Relaxed point defects in CdSb2O6 (P-31m)

Each is one defect in a periodic cell, named by the atoms that it adds and removes. Nearby atoms may have rearranged, and its site needn't be the most stable one. Unless it was free, the lattice is the bulk crystal's, which may come from another functional.

Sb in place of one Cd atom (Cd15O96Sb33, charge +2, atomic moments summing to 0.9 μB), relaxed in r2SCAN:
144
Lattice="-7.8903 4.5555 9.6559 7.8903 -4.5555 9.6559 -2.6301 13.6664 0" pbc="T T T"
Sb 0.001 0 0
O -0.904 1.565 1.263
O -0.707 4.549 1.316
O -0.969 7.439 1.332
Sb 0.024 3.05 2.381
Sb -0.001 6.078 2.414
Sb -2.632 7.593 2.417
Sb -2.607 10.618 2.386
O 0.959 1.66 3.444
O -1.645 2.853 3.417
O -4.276 10.815 3.419
O -1.673 12.009 3.449
O -4.542 13.666 3.449
O 0.71 4.548 3.478
O -1.67 6.216 3.491
O 0.96 7.442 3.504
O -1.917 9.119 3.481
Cd 0.005 0.007 4.834
Cd -2.617 4.551 4.822
Cd 2.631 4.555 4.828
Cd -5.259 9.111 4.828
Cd 0.01 9.102 4.834
O 1.938 -0.005 6.139
O -0.972 1.675 6.139
O 1.666 2.884 6.146
O -3.595 11.994 6.132
O 4.308 -1.667 6.168
O -3.596 2.897 6.168
O -0.704 4.559 6.152
O -3.595 6.213 6.175
O 1.677 6.223 6.178
O -0.957 7.45 6.165
O -3.344 9.106 6.152
O 1.967 9.11 6.24
O -6.222 10.767 6.152
O -0.951 10.771 6.153
O -5.976 13.672 6.153
Sb 2.628 -1.518 7.238
Sb -2.628 1.516 7.238
Sb 2.629 1.517 7.229
Sb 0 3.035 7.229
Sb -0.004 6.074 7.242
Sb -2.631 7.595 7.239
Sb -2.629 10.632 7.223
Sb -5.257 12.15 7.223
Sb 5.262 -3.01 7.267
Sb -5.237 3.052 7.267
Sb -5.238 6.06 7.269
Sb 2.631 7.566 7.275
O 3.332 -0.001 8.314
O 0.961 1.664 8.307
O -1.666 2.884 8.314
O 3.595 2.881 8.317
O 0.698 4.554 8.317
O -1.667 6.231 8.324
O -4.306 7.441 8.336
O 0.968 7.449 8.34
O -7.182 9.101 8.336
O -1.941 9.115 8.315
O -4.291 10.789 8.305
O 0.971 10.775 8.334
O -6.915 11.986 8.315
O -1.667 11.997 8.31
O -4.557 13.665 8.31
O -6.934 15.339 8.334
O 6.225 -1.672 8.372
O -4.559 4.555 8.372
O -6.986 6.12 8.392
O 3.596 6.227 8.379
O 3.453 9.112 8.393
Cd 0.001 0 9.656
Cd 5.233 0.04 9.66
Cd 2.603 4.508 9.659
Cd -2.58 4.551 9.66
Cd -0.048 9.115 9.652
Cd -5.232 9.159 9.653
Cd -7.861 13.626 9.652
O -6.082 4.554 10.919
O -6.225 7.439 10.933
O 4.357 7.546 10.92
O 1.93 9.112 10.94
O -8.854 15.338 10.94
O 4.305 -1.672 10.978
O 1.928 0.002 11.002
O -0.962 1.67 11.002
O 4.287 1.68 10.997
O -3.6 2.892 10.978
O 1.662 2.877 11.006
O -0.687 4.552 10.997
O 4.553 4.565 10.976
O -3.597 6.218 10.972
O 1.678 6.225 10.976
O -0.962 7.436 10.988
O -3.327 9.113 10.995
O -6.224 10.786 10.995
O -0.963 10.782 10.998
O -3.59 12.002 11.005
O -5.961 13.667 10.998
Sb -5.259 6.1 12.037
Sb 2.61 7.606 12.042
Sb 2.609 10.615 12.045
Sb -7.891 16.677 12.045
Sb 2.629 -1.516 12.074
Sb -2.627 1.518 12.074
Sb 2.629 1.517 12.089
Sb 0 3.034 12.089
Sb 0.003 6.072 12.073
Sb -2.625 7.593 12.069
Sb -2.629 10.632 12.083
Sb -5.258 12.15 12.083
O -4.596 4.557 13.072
O -1.671 6.216 13.147
O -4.305 7.444 13.134
O 0.966 7.453 13.137
O 0.967 10.77 13.144
O -6.937 15.333 13.144
O 3.347 -0.006 13.159
O 0.966 1.673 13.18
O -1.677 2.895 13.159
O 3.593 2.899 13.16
O 0.715 4.561 13.16
O -1.924 9.107 13.159
O -4.295 10.782 13.167
O -1.656 11.991 13.172
O -4.567 13.672 13.172
Cd -2.639 4.564 14.478
Cd -0.012 9.115 14.49
Cd -2.633 13.66 14.477
O -0.711 4.548 15.831
O -3.589 6.225 15.808
O -0.959 7.451 15.821
O -3.338 9.118 15.834
O 1.914 0.001 15.863
O -0.955 1.657 15.863
O 1.647 2.852 15.893
O -0.984 10.814 15.895
O -3.587 12.007 15.868
Sb -0.022 3.048 16.925
Sb 0.004 6.073 16.895
Sb -2.627 7.589 16.898
Sb -2.652 10.616 16.931
O -1.66 6.227 17.98
O -1.922 9.118 17.996
O -1.724 12.101 18.049

Sb in place of one Cd atom (Cd15O96Sb33, charge +1), relaxed in r2SCAN:
144
Lattice="-7.8903 4.5555 9.6559 7.8903 -4.5555 9.6559 -2.6301 13.6664 0" pbc="T T T"
Sb 0 0 0.004
O -0.947 1.635 1.329
O -0.704 4.547 1.334
O -0.966 7.444 1.332
Sb 0.008 3.046 2.423
Sb 0.001 6.079 2.411
Sb -2.632 7.587 2.413
Sb -2.622 10.618 2.428
O 0.96 1.661 3.488
O -1.66 2.876 3.483
O 0.709 4.557 3.495
O -1.665 6.22 3.491
O 0.963 7.443 3.495
O -1.919 9.106 3.497
O -4.291 10.787 3.486
O -1.67 12.003 3.492
O -4.55 13.666 3.492
Cd 0.001 0.001 4.849
Cd -2.622 4.556 4.821
Cd 2.631 4.556 4.829
Cd -5.26 9.11 4.828
Cd 0.003 9.102 4.835
O 4.298 -1.661 6.158
O 1.928 -0.001 6.161
O -0.964 1.669 6.161
O -3.586 2.891 6.158
O 1.668 2.887 6.161
O -0.705 4.555 6.161
O -3.586 6.22 6.159
O 1.667 6.217 6.162
O -0.96 7.443 6.165
O -3.336 9.108 6.161
O 1.938 9.11 6.173
O -6.223 10.775 6.16
O -0.96 10.776 6.163
O -3.594 11.996 6.158
O -5.967 13.667 6.163
Sb 5.255 -3.024 7.231
Sb 2.627 -1.517 7.244
Sb -2.626 1.515 7.244
Sb 2.63 1.519 7.242
Sb -5.245 3.038 7.23
Sb 0.001 3.037 7.242
Sb -5.247 6.073 7.229
Sb -0.004 6.07 7.245
Sb -2.628 7.596 7.243
Sb 2.625 7.581 7.234
Sb -2.631 10.628 7.241
Sb -5.259 12.146 7.241
O 6.232 -1.681 8.332
O 3.336 -0.002 8.321
O 0.963 1.667 8.322
O -1.669 2.888 8.321
O 3.594 2.889 8.323
O -4.572 4.556 8.332
O 0.706 4.556 8.323
O -6.943 6.195 8.325
O -1.67 6.224 8.324
O 3.603 6.238 8.336
O -4.304 7.438 8.32
O 0.969 7.445 8.322
O -7.186 9.102 8.32
O -1.927 9.111 8.323
O 3.366 9.113 8.328
O -4.297 10.778 8.32
O 0.971 10.776 8.321
O -6.926 11.997 8.323
O -1.667 11.996 8.323
O -4.556 13.664 8.323
O -6.933 15.339 8.321
Cd 0.001 -0.001 9.656
Cd 5.255 0.006 9.655
Cd 2.625 4.546 9.657
Cd -2.621 4.553 9.655
Cd -5.255 9.119 9.654
Cd -0.008 9.112 9.656
Cd -7.884 13.659 9.656
O 4.304 -1.674 10.991
O 1.928 0.001 10.989
O -0.962 1.669 10.989
O 4.296 1.668 10.989
O -3.601 2.89 10.992
O 1.668 2.888 10.992
O -5.999 4.553 10.986
O -0.703 4.554 10.989
O 4.557 4.564 10.993
O -3.599 6.219 10.99
O 1.675 6.227 10.993
O -6.231 7.427 10.976
O -0.959 7.441 10.988
O 4.314 7.472 10.989
O -3.336 9.109 10.989
O 1.941 9.109 10.981
O -6.224 10.776 10.989
O -0.961 10.777 10.991
O -3.593 11.998 10.99
O -5.966 13.667 10.99
O -8.862 15.347 10.98
Sb 2.627 -1.517 12.068
Sb -2.626 1.515 12.068
Sb 2.63 1.52 12.071
Sb 0.002 3.036 12.071
Sb -5.254 6.085 12.079
Sb -0.002 6.069 12.069
Sb -2.625 7.595 12.067
Sb 2.617 7.592 12.084
Sb -2.631 10.629 12.069
Sb 2.615 10.626 12.082
Sb -5.26 12.146 12.069
Sb -7.885 16.688 12.082
O 3.338 -0.002 13.149
O -1.67 2.889 13.149
O -4.568 4.554 13.139
O -1.67 6.222 13.147
O 0.964 1.669 13.154
O 3.594 2.89 13.151
O 0.707 4.556 13.152
O -4.297 7.448 13.151
O 0.956 7.445 13.153
O -1.924 9.11 13.15
O -4.297 10.778 13.151
O 0.956 10.774 13.155
O -1.666 11.997 13.151
O -4.557 13.665 13.151
O -6.927 15.325 13.154
Cd -2.632 4.562 14.477
Cd -0.008 9.108 14.491
Cd -2.631 13.664 14.465
O 1.92 -0.001 15.822
O -0.96 1.662 15.821
O 1.662 2.878 15.825
O -0.71 4.559 15.815
O -3.592 6.222 15.817
O -0.964 7.445 15.821
O -3.339 9.108 15.818
O -0.969 10.788 15.828
O -3.589 12.004 15.825
Sb -0.006 3.047 16.885
Sb 0.003 6.077 16.899
Sb -2.63 7.586 16.901
Sb -2.637 10.619 16.89
O -1.664 6.22 17.98
O -1.926 9.117 17.978
O -1.681 12.026 17.984

One Cd vacancy (Cd15O96Sb32, charge -2), relaxed in r2SCAN:
143
Lattice="-7.8903 4.5555 9.6559 7.8903 -4.5555 9.6559 -2.6301 13.6664 0" pbc="T T T"
O -1.001 1.738 1.334
O -0.702 4.574 1.337
O -0.956 7.446 1.34
Sb -0.015 3.026 2.411
Sb 0.003 6.072 2.419
Sb -2.627 7.595 2.415
Sb -2.645 10.644 2.405
O 0.966 1.675 3.51
O -1.681 2.909 3.532
O 0.697 4.557 3.501
O -1.667 6.229 3.5
O 0.965 7.447 3.493
O -1.936 9.114 3.497
O -4.308 10.762 3.531
O -1.663 11.994 3.503
O -4.565 13.669 3.505
Cd -2.645 4.553 4.836
Cd 2.63 4.557 4.827
Cd -5.261 9.112 4.827
Cd -0.004 9.128 4.818
Cd -2.633 13.662 4.794
O 1.902 9.114 6.123
O 4.292 -1.676 6.164
O 1.915 0.004 6.17
O -0.955 1.661 6.17
O -3.598 2.879 6.163
O 1.668 2.89 6.165
O -0.706 4.554 6.162
O -3.599 6.233 6.156
O 1.664 6.23 6.154
O -0.965 7.442 6.154
O -3.329 9.116 6.164
O -6.224 10.786 6.165
O -0.971 10.787 6.162
O -3.591 12.003 6.173
O -5.956 13.664 6.163
Sb 2.631 -1.517 7.241
Sb -2.631 1.521 7.241
Sb 2.63 1.52 7.244
Sb 0 3.039 7.244
Sb -5.277 6.081 7.248
Sb 0.005 6.074 7.236
Sb -2.628 7.59 7.239
Sb 2.634 7.612 7.244
Sb -2.631 10.629 7.248
Sb -5.262 12.148 7.248
Sb 2.632 10.611 7.252
Sb -7.908 16.697 7.251
O 6.204 -1.634 8.286
O 3.332 0.005 8.324
O 0.963 1.67 8.326
O -1.663 2.889 8.324
O 3.588 2.891 8.32
O -4.517 4.557 8.285
O 0.708 4.553 8.32
O -1.665 6.218 8.314
O 3.574 6.192 8.28
O -6.887 6.294 8.322
O 0.95 7.433 8.318
O -4.279 7.452 8.321
O -7.189 9.131 8.321
O -1.913 9.112 8.32
O 3.255 9.11 8.322
O -4.301 10.774 8.328
O 0.945 10.789 8.324
O -6.935 12.01 8.32
O -1.672 12.005 8.323
O -4.55 13.666 8.323
O -6.911 15.325 8.324
Cd -0.001 0.002 9.655
Cd 5.278 -0.021 9.656
Cd -2.659 4.561 9.656
Cd 2.646 4.586 9.656
Cd -5.278 9.083 9.654
Cd 0.028 9.108 9.654
Cd -7.909 13.691 9.654
O 4.28 -1.656 10.986
O 1.92 0.003 10.986
O -0.96 1.665 10.987
O 4.304 1.659 10.99
O -3.576 2.88 10.986
O 1.67 2.895 10.982
O 4.558 4.538 10.989
O -5.886 4.56 10.988
O -0.718 4.557 10.99
O -3.581 6.237 10.992
O 1.648 6.217 10.99
O 4.255 7.375 10.988
O -6.205 7.478 11.031
O -0.966 7.452 10.996
O -3.339 9.116 10.99
O 1.886 9.112 11.026
O -6.219 10.779 10.99
O -0.968 10.781 10.986
O -3.594 11.999 10.984
O -5.963 13.664 10.986
O -8.835 15.303 11.024
Sb 5.278 -3.028 12.059
Sb 2.63 -1.519 12.069
Sb -2.633 1.519 12.069
Sb 2.631 1.522 12.062
Sb 0 3.04 12.062
Sb -5.264 3.059 12.058
Sb -5.265 6.057 12.066
Sb -0.003 6.078 12.072
Sb -2.635 7.595 12.075
Sb 2.646 7.588 12.063
Sb -2.631 10.63 12.066
Sb -5.261 12.149 12.066
O 3.325 0.005 13.147
O 0.96 1.666 13.137
O -1.66 2.883 13.148
O 3.593 2.883 13.146
O 0.698 4.553 13.146
O -1.925 9.116 13.149
O -4.299 10.779 13.145
O 0.967 10.79 13.147
O -1.675 12.008 13.14
O -4.546 13.665 13.14
O -6.923 15.345 13.146
O -4.533 4.556 13.187
O -1.666 6.227 13.156
O -4.295 7.439 13.156
O 0.967 7.437 13.154
Cd 0.003 0.007 14.516
Cd -2.627 4.542 14.492
Cd 0.014 9.117 14.474
O 1.934 0 15.806
O -0.968 1.675 15.807
O 1.678 2.907 15.78
O -0.696 4.556 15.813
O -3.595 6.222 15.818
O -0.964 7.441 15.81
O -3.328 9.113 15.81
O -0.95 10.761 15.778
O -3.597 11.995 15.8
Sb 0.014 3.026 16.905
Sb -0.004 6.075 16.895
Sb -2.634 7.598 16.892
Sb -2.616 10.644 16.9
O -1.675 6.223 17.971
O -1.93 9.096 17.974
O -1.629 11.931 17.977

One interstitial Ge atom (Cd8GeO48Sb16, charge +2), loosely relaxed in r2SCAN:
73
Lattice="0 0 9.6559 5.2602 9.1109 0 -5.2602 9.1109 0" pbc="T T T"
Cd 0 0.001 -0.001
Cd 0.001 8.973 -0.001
O -1.014 10.703 1.244
O 1.752 11.986 1.243
O -0.738 13.743 1.241
O -0.665 4.537 1.318
O 1.662 6.264 1.317
O -0.998 7.414 1.318
O -0.929 1.652 1.363
O 4.293 7.477 1.362
O -3.365 9.086 1.367
O 1.866 9.146 1.4
O -3.531 12.027 1.402
O 1.664 15.265 1.399
Sb -0.001 12.145 2.036
Sb 0.024 3.034 2.429
Sb 0.001 6.073 2.382
Sb -2.641 7.572 2.431
Sb 2.62 7.611 2.428
Sb -2.644 10.589 2.438
Sb 2.669 10.633 2.436
Sb -0.025 15.213 2.434
O -1.68 2.922 3.497
O 0.667 4.568 3.5
O -1.634 6.248 3.502
O 3.569 6.191 3.494
O 0.971 7.401 3.501
O -1.884 9.101 3.499
O 3.308 9.119 3.546
O -4.274 10.797 3.548
O 0.858 10.916 3.52
O -1.496 12.02 3.52
O 0.643 13.507 3.511
O 0.969 16.521 3.546
Cd -0.001 0.001 4.827
Cd -2.448 4.657 4.827
Cd 2.449 4.661 4.828
Cd 0.003 8.903 4.826
Ge 0 12.149 4.826
O -3.304 9.124 6.109
O 4.276 10.799 6.109
O -0.856 10.915 6.142
O 1.497 12.023 6.132
O -0.638 13.51 6.133
O -0.968 16.525 6.107
O 1.683 2.925 6.159
O -0.664 4.572 6.153
O -3.564 6.193 6.156
O 1.637 6.251 6.154
O -0.969 7.404 6.152
O 1.888 9.105 6.154
Sb -0.021 3.038 7.226
Sb -2.618 7.613 7.224
Sb 2.643 7.577 7.224
Sb -2.668 10.638 7.221
Sb 2.645 10.592 7.218
Sb 0.029 15.217 7.216
Sb 0.001 6.077 7.272
Sb 0.002 12.152 7.616
O -1.661 15.267 8.25
O 0.93 1.657 8.293
O 0.666 4.542 8.337
O -1.66 6.269 8.336
O 0.998 7.42 8.337
O -4.292 7.483 8.288
O -1.869 9.149 8.256
O 3.365 9.09 8.291
O 3.532 12.033 8.252
O 1.016 10.713 8.41
O -1.75 11.991 8.413
O 0.744 13.749 8.408
Cd -2.51 4.624 9.655
Cd 2.512 4.624 9.655

Ge in place of one Cd atom (Cd7GeO48Sb16, charge +2), loosely relaxed in r2SCAN:
72
Lattice="0 0 9.6559 5.2602 9.1109 0 -5.2602 9.1109 0" pbc="T T T"
Ge -5.257 9.111 0.002
O -0.841 1.459 1.2
O -3.591 6.219 1.248
O -3.57 9.109 1.2
O 1.926 9.106 1.247
O -3.589 11.998 1.245
O -0.845 16.751 1.204
O -0.688 4.542 1.29
O 1.674 6.235 1.294
O -0.978 7.434 1.29
O -0.977 10.783 1.29
O 1.673 11.978 1.291
O -0.69 13.674 1.294
Sb 0.032 3.027 2.335
Sb -2.649 7.569 2.336
Sb 2.625 7.618 2.339
Sb -2.649 10.648 2.335
Sb 2.624 10.595 2.335
Sb 0.03 15.189 2.339
Sb 0.001 6.073 2.397
Sb 0.004 12.144 2.397
O -1.635 2.833 3.353
O -4.291 7.435 3.441
O -1.982 9.109 3.355
O 3.331 9.108 3.441
O -4.292 10.782 3.439
O -1.685 12.003 3.45
O -1.635 15.383 3.362
O 0.722 4.539 3.45
O -1.687 6.213 3.45
O 0.968 7.463 3.451
O 0.969 10.752 3.45
O 0.725 13.677 3.451
Cd -2.627 4.556 4.825
Cd -5.258 9.109 4.824
Cd 0.003 9.11 4.824
Cd -2.627 13.666 4.823
O -0.962 1.674 6.206
O -0.718 4.543 6.195
O 1.692 6.218 6.197
O -0.963 7.468 6.197
O -3.325 9.112 6.207
O -0.962 10.757 6.195
O 1.693 12.007 6.196
O -0.716 13.682 6.196
O -0.962 16.549 6.209
O -3.618 6.274 6.291
O 1.987 9.112 6.292
O -3.619 11.95 6.284
Sb 0.004 6.076 7.249
Sb 0.004 12.149 7.249
Sb -0.024 3.031 7.308
Sb -2.62 7.622 7.311
Sb 2.655 7.573 7.313
Sb -2.62 10.604 7.309
Sb 2.656 10.651 7.311
Sb -0.024 15.194 7.311
O -1.663 2.89 8.399
O 0.696 4.546 8.354
O -1.666 6.241 8.355
O 0.982 7.438 8.357
O -4.412 7.647 8.447
O -1.922 9.114 8.399
O 3.572 9.111 8.447
O -4.408 10.582 8.444
O 0.983 10.786 8.355
O -1.668 11.985 8.353
O 0.695 13.677 8.356
O -1.664 15.333 8.401
Cd 0.003 9.111 9.65
Cd -2.626 13.666 9.65
Cd -2.627 4.555 9.65

Ge in place of one Cd atom (Cd7GeO48Sb16), loosely relaxed in r2SCAN:
72
Lattice="0 0 9.6559 5.2602 9.1109 0 -5.2602 9.1109 0" pbc="T T T"
Ge 0.001 0.007 0.007
O -0.949 1.645 1.328
O -0.703 4.551 1.327
O -3.591 6.219 1.327
O 1.671 6.22 1.327
O -0.962 7.441 1.326
O -3.354 9.109 1.327
O 1.924 9.107 1.328
O -0.961 10.775 1.328
O -3.589 11.998 1.328
O 1.672 11.995 1.325
O -0.702 13.665 1.327
O -0.954 16.567 1.331
Sb 0.005 3.035 2.41
Sb 0.003 6.07 2.405
Sb -2.629 7.588 2.407
Sb 2.629 7.591 2.411
Sb -2.628 10.629 2.41
Sb 2.63 10.623 2.408
Sb 0.004 12.144 2.405
Sb 0.003 15.183 2.409
O -1.666 2.885 3.482
O 0.709 4.553 3.488
O -1.666 6.219 3.485
O -4.294 7.439 3.49
O 0.961 7.441 3.488
O -1.922 9.108 3.484
O 3.333 9.108 3.493
O -4.294 10.778 3.493
O 0.963 10.775 3.487
O -1.664 11.999 3.487
O 0.708 13.663 3.486
O -1.666 15.33 3.488
Cd -2.627 4.555 4.823
Cd -5.258 9.109 4.824
Cd 0.003 9.11 4.824
Cd -2.627 13.666 4.824
O -0.961 1.672 6.154
O -0.702 4.558 6.158
O -3.587 6.222 6.161
O 1.674 6.222 6.16
O -0.957 7.445 6.159
O -3.329 9.11 6.154
O 1.928 9.113 6.162
O -0.959 10.779 6.159
O -3.588 12 6.159
O 1.671 12.002 6.159
O -0.703 13.667 6.16
O -0.959 16.554 6.157
Sb 0.002 3.039 7.237
Sb 0.006 6.076 7.239
Sb -2.623 7.595 7.239
Sb 2.635 7.593 7.239
Sb -2.627 10.627 7.238
Sb 2.635 10.634 7.238
Sb 0.003 12.148 7.24
Sb 0.003 15.186 7.239
O -1.665 2.893 8.318
O 0.709 4.556 8.319
O -1.663 6.224 8.32
O 0.967 7.446 8.32
O -4.298 7.456 8.32
O -1.919 9.112 8.32
O 3.353 9.114 8.321
O -4.301 10.769 8.318
O 0.966 10.779 8.32
O -1.665 11.998 8.32
O 0.708 13.667 8.319
O -1.664 15.334 8.32
Cd -2.627 4.556 9.649
Cd 0.003 9.111 9.65
Cd -2.627 13.665 9.649
